Relaxed structures from a DFT study of these cases:
- a single Cu adatom on bare tetragonal W2N(001), of the β-Mo2N type
- a 2-atom Cu cluster on bare tetragonal W2N(001), of the β-Mo2N type
- a 3-atom Cu cluster on bare tetragonal W2N(001), of the β-Mo2N type
- a 4-atom Cu cluster on bare tetragonal W2N(001), of the β-Mo2N type
- a 5-atom Cu cluster on bare tetragonal W2N(001), of the β-Mo2N type
- a 6-atom Cu cluster on bare tetragonal W2N(001), of the β-Mo2N type

They can include metastable forms and reference structures, such as a clean host or a free molecule. Learned potentials proposed many of the starting structures, and made any amorphous part.

A slab (Cu6N32W64), relaxed in PBEsol with the first 48 atoms held:
102
Lattice="12.1025 0 0 0 12.1025 0 0 0 24.8" pbc="T T F"
W 3.026 0 2
W 9.077 0 2
W 0 3.026 2
W 6.051 3.026 2
W 3.026 6.051 2
W 9.077 6.051 2
W 0 9.077 2
W 6.051 9.077 2
N 4.538 1.513 2.143
N 10.59 1.513 2.143
N 1.513 4.538 2.143
N 7.564 4.538 2.143
N 4.538 7.564 2.143
N 10.59 7.564 2.143
N 1.513 10.59 2.143
N 7.564 10.59 2.143
W 0 0 2.286
W 6.051 0 2.286
W 3.026 3.026 2.286
W 9.077 3.026 2.286
W 0 6.051 2.286
W 6.051 6.051 2.286
W 3.026 9.077 2.286
W 9.077 9.077 2.286
W 1.513 1.513 3.96
W 7.564 1.513 3.96
W 4.538 4.538 3.96
W 10.59 4.538 3.96
W 1.513 7.564 3.96
W 7.564 7.564 3.96
W 4.538 10.59 3.96
W 10.59 10.59 3.96
N 3.026 0 4.103
N 9.077 0 4.103
N 0 3.026 4.103
N 6.051 3.026 4.103
N 3.026 6.051 4.103
N 9.077 6.051 4.103
N 0 9.077 4.103
N 6.051 9.077 4.103
W 4.538 1.513 4.246
W 10.59 1.513 4.246
W 1.513 4.538 4.246
W 7.564 4.538 4.246
W 4.538 7.564 4.246
W 10.59 7.564 4.246
W 1.513 10.59 4.246
W 7.564 10.59 4.246
W 6.039 0 6.127
W 12.098 0.004 6.131
N 1.507 1.517 6.066
N 7.568 1.51 6.066
W 3.036 3.028 6.13
W 9.08 3.022 6.131
N 4.543 4.532 6.067
N 10.593 4.534 6.066
W 6.092 6.011 6.086
W 0.001 6.062 6.13
N 1.505 7.57 6.067
N 7.57 7.559 6.066
W 2.984 9.118 6.086
W 9.076 9.065 6.127
N 4.532 10.597 6.067
N 10.586 10.595 6.066
W 3.024 0.014 6.321
W 9.086 0.01 6.322
W 6.051 3.012 6.321
W 12.097 3.021 6.323
W 2.964 5.991 6.306
W 9.09 6.05 6.321
W 6.11 9.137 6.306
W 12.088 9.078 6.321
W 4.538 7.564 7.837
W 4.539 1.514 7.978
W 10.591 1.515 7.974
W 7.576 4.524 7.974
W 1.534 4.56 8.035
W 10.589 7.566 7.977
W 1.497 10.603 7.975
W 7.54 10.566 8.03
W 1.499 1.498 8.063
W 7.576 1.526 8.062
W 4.502 4.537 8.107
W 10.576 4.526 8.063
W 1.508 7.529 8.107
W 7.564 7.597 8.106
W 4.57 10.594 8.106
W 10.602 10.602 8.062
N 6.102 5.999 8.233
N 2.972 9.129 8.232
N 6.057 0.041 8.301
N 12.082 0.018 8.35
N 3.019 2.983 8.304
N 9.094 3.007 8.349
N 12.058 6.046 8.305
N 9.117 9.083 8.301
Cu 3.049 6.076 9.573
Cu 6.027 9.054 9.572
Cu 5.505 6.601 10.076
Cu 3.569 8.537 10.072
Cu 3.71 6.749 11.693
Cu 5.356 8.395 11.694

A slab (Cu6N32W64, net moment 0.9 μB), relaxed in r2SCAN+rVV10 with the first 48 atoms held:
102
Lattice="12.1025 0 0 0 12.1025 0 0 0 24.8" pbc="T T F"
W 3.026 0 2
W 9.077 0 2
W 0 3.026 2
W 6.051 3.026 2
W 3.026 6.051 2
W 9.077 6.051 2
W 0 9.077 2
W 6.051 9.077 2
N 4.538 1.513 2.143
N 10.59 1.513 2.143
N 1.513 4.538 2.143
N 7.564 4.538 2.143
N 4.538 7.564 2.143
N 10.59 7.564 2.143
N 1.513 10.59 2.143
N 7.564 10.59 2.143
W 0 0 2.286
W 6.051 0 2.286
W 3.026 3.026 2.286
W 9.077 3.026 2.286
W 0 6.051 2.286
W 6.051 6.051 2.286
W 3.026 9.077 2.286
W 9.077 9.077 2.286
W 1.513 1.513 3.96
W 7.564 1.513 3.96
W 4.538 4.538 3.96
W 10.59 4.538 3.96
W 1.513 7.564 3.96
W 7.564 7.564 3.96
W 4.538 10.59 3.96
W 10.59 10.59 3.96
N 3.026 0 4.103
N 9.077 0 4.103
N 0 3.026 4.103
N 6.051 3.026 4.103
N 3.026 6.051 4.103
N 9.077 6.051 4.103
N 0 9.077 4.103
N 6.051 9.077 4.103
W 4.538 1.513 4.246
W 10.59 1.513 4.246
W 1.513 4.538 4.246
W 7.564 4.538 4.246
W 4.538 7.564 4.246
W 10.59 7.564 4.246
W 1.513 10.59 4.246
W 7.564 10.59 4.246
W 0.002 6.053 5.906
W 0.001 0.003 6.061
W 6.055 0.003 6.106
N 1.515 1.51 6.078
N 7.569 1.518 6.063
W 3.053 2.994 6.137
W 9.084 3.033 6.138
N 4.543 4.534 6.079
N 10.606 4.555 6.084
W 6.054 6.052 6.061
N 1.498 7.549 6.086
N 7.561 7.566 6.078
W 3.024 9.075 6.131
W 9.045 9.104 6.137
N 4.538 10.59 6.061
N 10.586 10.594 6.079
W 3.049 0.008 6.327
W 6.039 3.008 6.329
W 12.054 2.983 6.331
W 9.034 6.003 6.331
W 3.066 6.088 6.323
W 0.037 9.117 6.323
W 6.06 9.1 6.326
W 9.059 12.09 6.329
W 4.565 1.487 7.975
W 10.649 1.49 8.023
W 1.462 4.584 8
W 7.542 4.598 8.023
N 12.079 6.028 7.952
W 4.553 7.494 8.021
W 10.635 7.513 7.999
W 1.443 10.604 8.021
W 7.538 10.616 7.974
W 7.554 1.503 8.06
W 1.536 1.595 8.104
W 4.448 4.531 8.105
W 7.646 7.587 8.103
W 1.657 7.709 8.133
W 10.583 10.499 8.105
W 4.542 10.593 8.059
N 0.001 -0.001 8.197
W 10.457 4.406 8.162
N 6.05 6.052 8.197
N 8.987 2.936 8.329
N 3.089 2.969 8.338
N 9.02 9.14 8.338
N 3.109 9.161 8.343
N 6.047 12.099 8.37
Cu 0.028 3.079 9.603
Cu 2.891 6.039 9.623
Cu 9.131 6.079 9.603
Cu 12.09 8.942 9.623
Cu 0.437 6.489 10.013
Cu 10.898 4.846 10.616

A slab (Cu6N32W64), relaxed in RPBE with the first 48 atoms held:
102
Lattice="12.1025 0 0 0 12.1025 0 0 0 24.8" pbc="T T F"
W 3.026 0 2
W 9.077 0 2
W 0 3.026 2
W 6.051 3.026 2
W 3.026 6.051 2
W 9.077 6.051 2
W 0 9.077 2
W 6.051 9.077 2
N 4.538 1.513 2.143
N 10.59 1.513 2.143
N 1.513 4.538 2.143
N 7.564 4.538 2.143
N 4.538 7.564 2.143
N 10.59 7.564 2.143
N 1.513 10.59 2.143
N 7.564 10.59 2.143
W 0 0 2.286
W 6.051 0 2.286
W 3.026 3.026 2.286
W 9.077 3.026 2.286
W 0 6.051 2.286
W 6.051 6.051 2.286
W 3.026 9.077 2.286
W 9.077 9.077 2.286
W 1.513 1.513 3.96
W 7.564 1.513 3.96
W 4.538 4.538 3.96
W 10.59 4.538 3.96
W 1.513 7.564 3.96
W 7.564 7.564 3.96
W 4.538 10.59 3.96
W 10.59 10.59 3.96
N 3.026 0 4.103
N 9.077 0 4.103
N 0 3.026 4.103
N 6.051 3.026 4.103
N 3.026 6.051 4.103
N 9.077 6.051 4.103
N 0 9.077 4.103
N 6.051 9.077 4.103
W 4.538 1.513 4.246
W 10.59 1.513 4.246
W 1.513 4.538 4.246
W 7.564 4.538 4.246
W 4.538 7.564 4.246
W 10.59 7.564 4.246
W 1.513 10.59 4.246
W 7.564 10.59 4.246
W 0 6.051 6.016
N 1.514 1.513 6.132
N 7.571 1.52 6.122
N 4.54 4.534 6.134
N 10.598 4.547 6.139
N 1.506 7.558 6.132
N 7.564 7.565 6.131
N 4.538 10.589 6.119
N 10.585 10.591 6.133
W 0.002 0.003 6.182
W 6.055 0.004 6.188
W 3.037 3.01 6.205
W 9.091 3.04 6.222
W 6.054 6.053 6.182
W 3.014 9.066 6.212
W 9.061 9.088 6.205
W 3.043 0.004 6.391
W 6.045 3.014 6.396
W 12.073 3.002 6.401
W 9.053 6.021 6.4
W 3.054 6.076 6.386
W 0.025 9.105 6.386
W 6.055 9.095 6.391
W 9.065 12.096 6.396
W 4.552 1.501 8.076
W 10.628 1.512 8.128
W 1.492 4.563 8.109
W 7.563 4.576 8.128
N 12.088 6.037 8.09
W 4.532 7.523 8.123
W 10.614 7.544 8.109
W 1.472 10.584 8.123
W 4.553 10.604 8.149
W 7.552 10.603 8.076
W 7.54 1.488 8.153
W 1.51 1.555 8.193
W 4.485 4.563 8.194
W 1.597 7.648 8.233
W 7.606 7.561 8.193
W 10.614 10.536 8.194
W 10.503 4.452 8.273
N 9.001 2.949 8.44
N 3.083 2.977 8.434
N 6.049 6.056 8.374
N 3.088 9.14 8.45
N 9.028 9.134 8.434
N 0.004 12.1 8.374
N 6.045 12.096 8.515
Cu 0.059 3.051 9.82
Cu 2.915 6.046 9.849
Cu 9.102 6.11 9.82
Cu 12.097 8.967 9.849
Cu 0.437 6.489 10.299
Cu 10.832 4.781 10.863

A slab (Cu6N32W64, net moment 0.2 μB), relaxed in r2SCAN+rVV10 with the first 48 atoms held:
102
Lattice="12.1025 0 0 0 12.1025 0 0 0 24.8" pbc="T T F"
W 3.026 0 2
W 9.077 0 2
W 0 3.026 2
W 6.051 3.026 2
W 3.026 6.051 2
W 9.077 6.051 2
W 0 9.077 2
W 6.051 9.077 2
N 4.538 1.513 2.143
N 10.59 1.513 2.143
N 1.513 4.538 2.143
N 7.564 4.538 2.143
N 4.538 7.564 2.143
N 10.59 7.564 2.143
N 1.513 10.59 2.143
N 7.564 10.59 2.143
W 0 0 2.286
W 6.051 0 2.286
W 3.026 3.026 2.286
W 9.077 3.026 2.286
W 0 6.051 2.286
W 6.051 6.051 2.286
W 3.026 9.077 2.286
W 9.077 9.077 2.286
W 1.513 1.513 3.96
W 7.564 1.513 3.96
W 4.538 4.538 3.96
W 10.59 4.538 3.96
W 1.513 7.564 3.96
W 7.564 7.564 3.96
W 4.538 10.59 3.96
W 10.59 10.59 3.96
N 3.026 0 4.103
N 9.077 0 4.103
N 0 3.026 4.103
N 6.051 3.026 4.103
N 3.026 6.051 4.103
N 9.077 6.051 4.103
N 0 9.077 4.103
N 6.051 9.077 4.103
W 4.538 1.513 4.246
W 10.59 1.513 4.246
W 1.513 4.538 4.246
W 7.564 4.538 4.246
W 4.538 7.564 4.246
W 10.59 7.564 4.246
W 1.513 10.59 4.246
W 7.564 10.59 4.246
W 2.987 9.115 6.05
W 12.099 0.004 6.137
N 1.509 1.519 6.072
N 7.567 1.507 6.072
W 3.037 3.03 6.136
W 9.08 3.022 6.136
N 4.545 4.535 6.072
N 10.595 4.535 6.072
W 6.09 6.013 6.051
W 0.004 6.062 6.136
N 1.509 7.572 6.072
N 7.567 7.557 6.071
W 9.072 9.066 6.135
N 4.53 10.593 6.072
N 10.584 10.594 6.072
W 6.04 12.098 6.136
W 3.024 0.015 6.338
W 9.088 0.012 6.341
W 6.052 3.011 6.337
W 12.092 3.016 6.342
W 2.948 5.975 6.329
W 9.092 6.051 6.337
W 12.087 9.078 6.337
W 6.13 9.157 6.328
W 4.539 7.564 7.829
W 4.537 1.513 7.981
W 10.589 1.513 7.978
W 7.565 4.538 7.971
W 10.588 7.564 7.981
W 1.514 10.589 7.972
W 1.497 1.492 8.077
W 7.581 1.537 8.076
W 4.482 4.513 8.122
W 10.567 4.524 8.076
W 1.529 4.554 8.051
W 1.482 7.507 8.123
W 7.588 7.622 8.122
W 4.598 10.619 8.123
W 7.547 10.572 8.051
W 10.612 10.608 8.076
N 6.093 6.009 8.178
N 2.985 9.117 8.175
N 6.07 0.058 8.336
N 3.008 2.971 8.337
N 12.046 6.033 8.338
N 9.132 9.094 8.334
N 12.088 0.016 8.376
N 9.092 3.012 8.376
Cu 3.058 6.086 9.566
Cu 6.017 9.045 9.57
Cu 5.513 6.592 10.069
Cu 3.556 8.548 10.063
Cu 3.705 6.753 11.676
Cu 5.349 8.397 11.68

A slab (Cu6N32W64), relaxed in RPBE with the first 48 atoms held:
102
Lattice="12.1025 0 0 0 12.1025 0 0 0 24.8" pbc="T T F"
W 3.026 0 2
W 9.077 0 2
W 0 3.026 2
W 6.051 3.026 2
W 3.026 6.051 2
W 9.077 6.051 2
W 0 9.077 2
W 6.051 9.077 2
N 4.538 1.513 2.143
N 10.59 1.513 2.143
N 1.513 4.538 2.143
N 7.564 4.538 2.143
N 4.538 7.564 2.143
N 10.59 7.564 2.143
N 1.513 10.59 2.143
N 7.564 10.59 2.143
W 0 0 2.286
W 6.051 0 2.286
W 3.026 3.026 2.286
W 9.077 3.026 2.286
W 0 6.051 2.286
W 6.051 6.051 2.286
W 3.026 9.077 2.286
W 9.077 9.077 2.286
W 1.513 1.513 3.96
W 7.564 1.513 3.96
W 4.538 4.538 3.96
W 10.59 4.538 3.96
W 1.513 7.564 3.96
W 7.564 7.564 3.96
W 4.538 10.59 3.96
W 10.59 10.59 3.96
N 3.026 0 4.103
N 9.077 0 4.103
N 0 3.026 4.103
N 6.051 3.026 4.103
N 3.026 6.051 4.103
N 9.077 6.051 4.103
N 0 9.077 4.103
N 6.051 9.077 4.103
W 4.538 1.513 4.246
W 10.59 1.513 4.246
W 1.513 4.538 4.246
W 7.564 4.538 4.246
W 4.538 7.564 4.246
W 10.59 7.564 4.246
W 1.513 10.59 4.246
W 7.564 10.59 4.246
N 1.511 1.519 6.133
N 7.562 1.509 6.133
N 4.544 4.535 6.131
N 10.594 4.54 6.133
W 6.075 6.028 6.107
N 1.511 7.571 6.129
N 7.568 7.559 6.13
W 3.018 9.085 6.148
N 4.531 10.592 6.129
N 10.584 10.592 6.132
W -0.001 0.001 6.209
W 3.041 3.034 6.221
W 9.077 3.026 6.207
W 0.005 6.066 6.217
W 9.069 9.061 6.22
W 6.037 12.097 6.216
W 3.023 0.012 6.413
W 9.084 0.011 6.404
W 6.05 3.016 6.408
W 12.092 3.019 6.405
W 2.988 6.021 6.399
W 9.087 6.053 6.409
W 6.081 9.115 6.399
W 12.09 9.079 6.412
W 4.54 1.517 8.092
W 10.594 1.509 8.084
W 7.568 4.535 8.07
W 1.528 4.566 8.141
W 4.591 7.511 8.07
W 10.586 7.563 8.092
W 1.497 10.607 8.086
W 7.537 10.575 8.14
W 1.499 1.507 8.169
W 7.583 1.535 8.169
W 4.461 4.546 8.216
W 10.568 4.519 8.169
N 6.107 5.996 8.246
W 1.484 7.514 8.216
W 7.556 7.641 8.216
W 4.588 10.618 8.215
W 10.595 10.604 8.169
N 2.99 9.111 8.298
N 12.087 0.016 8.507
N 6.068 0.058 8.462
N 3.01 2.982 8.468
N 9.094 3.008 8.508
N 12.044 6.034 8.462
N 9.12 9.093 8.467
Cu 3 6.081 9.871
Cu 6.025 9.107 9.872
Cu 3.338 8.771 10.214
Cu 5.177 6.931 10.679
Cu 3.082 7.263 12.05
Cu 4.843 9.022 12.053
